Relaxed surfaces of AgScSe2 (R-3m)

Miller indices refer to the conventional cell with roughly a = 3.9 Å, c = 19.6 Å. A slab's termination, or an adsorbate's site, needn't be the most stable one. Unless it was free, the lattice is the bulk crystal's, which may come from another functional.

A (10-14) slab (12 Ag, 12 Sc and 24 Se atoms), relaxed in r2SCAN with the first 16 atoms held:
48
Lattice="3.9313 0 0 0 15.99 0 0 0 29.0617" pbc="T T F"
Se 0 0.173 13.055
Sc 1.966 2.064 13.13
Ag 1.966 6.062 13.13
Se 0 8.168 13.055
Sc 1.966 10.059 13.13
Ag 1.966 14.057 13.13
Se 0 3.955 13.204
Se 0 11.95 13.204
Ag 0 0 15.932
Se 1.966 2.107 15.858
Sc 0 3.998 15.932
Ag 0 7.995 15.932
Se 1.966 10.102 15.858
Sc 0 11.993 15.932
Se 1.966 5.888 16.007
Se 1.966 13.883 16.007
Se 0.277 4.527 6.932
Se 3.657 12.527 6.935
Se 3.635 0.041 7.574
Se 0.297 8.03 7.572
Sc 2.267 6.191 7.718
Sc 1.666 14.19 7.718
Ag 2.899 2.552 8.009
Ag 1.016 10.541 8.013
Ag 0.441 4.334 9.63
Ag 3.491 12.332 9.634
Sc 3.673 0.173 10.288
Se 2.27 6.209 10.334
Sc 0.259 8.166 10.287
Se 1.662 14.206 10.335
Se 1.72 2.024 10.402
Se 2.211 10.017 10.4
Se 0.245 4.038 18.66
Se 0.303 7.846 18.727
Se 3.686 12.034 18.661
Se 3.627 15.843 18.728
Sc 2.224 5.889 18.774
Sc 1.707 13.886 18.775
Ag 1.525 1.728 19.431
Ag 2.406 9.72 19.427
Ag 0.95 11.511 21.049
Ag 2.998 3.51 21.053
Sc 0.299 7.862 21.344
Sc 3.63 15.861 21.344
Se 2.262 6.021 21.488
Se 1.669 14.022 21.489
Se 1.688 1.534 22.13
Se 2.24 9.525 22.127

A (10-11) slab (10 Ag, 10 Sc and 20 Se atoms), relaxed in r2SCAN with the first 18 atoms held:
40
Lattice="6.9617 0 0 2.2201 7.5427 0 0 0 31.6756" pbc="T T F"
Sc 4.591 0.698 12.483
Sc 5.701 4.469 12.483
Se 6.762 2.108 13.344
Se 7.873 5.879 13.344
Ag 2.22 3.445 14.16
Ag 3.33 7.216 14.16
Se 3.529 1.01 14.977
Se 4.639 4.782 14.977
Sc 5.701 2.42 15.838
Sc 6.811 6.191 15.838
Se 6.762 0.059 16.699
Se 7.873 3.83 16.699
Ag 2.22 1.396 17.515
Ag 3.33 5.167 17.515
Se 4.639 2.733 18.332
Se 5.749 6.504 18.332
Sc 5.701 0.371 19.193
Sc 6.811 4.142 19.193
Se 3.971 4.979 7.818
Se 2.779 1.192 7.878
Ag 2.822 7.29 8.437
Sc 4.459 2.746 9.226
Sc 5.656 6.521 9.267
Ag 2.219 4.858 9.744
Se 5.624 0.412 9.962
Se 6.707 4.098 9.977
Ag 1.453 1.88 10.112
Se 3.48 3.083 11.628
Se 4.61 6.848 11.614
Se 0.96 1.757 20.047
Se 2.05 5.535 20.062
Ag 2.987 2.96 21.563
Se 4.694 0.742 21.698
Se 5.778 4.428 21.714
Ag 4.441 7.525 21.932
Sc 6.943 2.095 22.45
Sc 7.966 5.862 22.409
Ag 3.838 5.093 23.238
Se 1.662 3.648 23.798
Se 2.689 7.404 23.857

A (0001) slab (4 Ag, 4 Sc and 8 Se atoms), relaxed in r2SCAN:
16
Lattice="3.9313 0 0 0 6.8093 0 0 0 28.0625" pbc="T T F"
Ag 0 0.135 8.243
Se 0 2.483 9.199
Se 1.966 5.603 9.24
Sc 1.966 1.237 10.605
Sc 0 4.598 10.874
Se 0 0.134 12.207
Se 1.966 3.419 12.306
Ag 1.966 5.733 13.89
Ag 0 2.211 14.173
Se 0 4.526 15.757
Se 1.966 1 15.855
Sc 1.966 3.346 17.189
Sc 0 6.707 17.458
Se 0 2.341 18.822
Se 1.966 5.461 18.864
Ag 1.966 1 19.82

A (10-17) slab (14 Ag, 14 Sc and 28 Se atoms), relaxed in r2SCAN with the first 26 atoms held:
56
Lattice="7.8627 0 0 -1.9657 10.3161 0 0 0 30.1041" pbc="T T F"
Ag 0 5.244 11.794
Ag 3.931 5.244 11.794
Se 1.966 3.236 12.438
Se 5.897 3.236 12.438
Sc 0 1.396 12.88
Sc 3.931 1.396 12.88
Se 0 9.873 13.322
Se 3.931 9.873 13.322
Ag 1.966 7.865 13.966
Ag 5.897 7.865 13.966
Se 0 5.858 14.61
Se 3.931 5.858 14.61
Sc 1.966 4.018 15.052
Sc 5.897 4.018 15.052
Se 0 2.178 15.494
Se 3.931 2.178 15.494
Ag 1.966 0.171 16.138
Ag 5.897 0.171 16.138
Se 1.966 8.48 16.782
Se 5.897 8.48 16.782
Sc 0 6.64 17.224
Sc 3.931 6.64 17.224
Se 1.966 4.8 17.666
Se 5.897 4.8 17.666
Ag 0 2.793 18.31
Ag 3.931 2.793 18.31
Se 0.087 8.187 8.046
Se 3.951 4.756 8.085
Se 3.879 8.249 8.09
Ag 5.933 9.8 8.072
Sc 1.953 6.453 8.814
Sc 5.942 6.534 8.752
Se 0.028 4.624 9.002
Ag 2.561 3.45 9.861
Ag 5.452 3.61 9.875
Se 3.911 0.723 10.248
Se 0.032 0.772 10.291
Sc 0.027 9.233 10.635
Sc 3.923 9.263 10.588
Se 2.023 7.335 11.248
Se 5.869 7.347 11.212
Se 1.994 0.69 18.893
Se 5.84 0.702 18.856
Sc 1.974 9.09 19.516
Sc 5.87 9.12 19.469
Se -0.032 7.265 19.813
Se 3.952 7.313 19.856
Ag 2.411 4.427 20.229
Ag 5.302 4.586 20.243
Se -0.028 3.413 21.102
Sc 5.909 1.583 21.291
Sc 1.921 1.502 21.352
Se 3.912 3.281 22.019
Ag -0.036 8.553 22.032
Se 2.018 10.104 22.014
Se 5.81 10.165 22.058
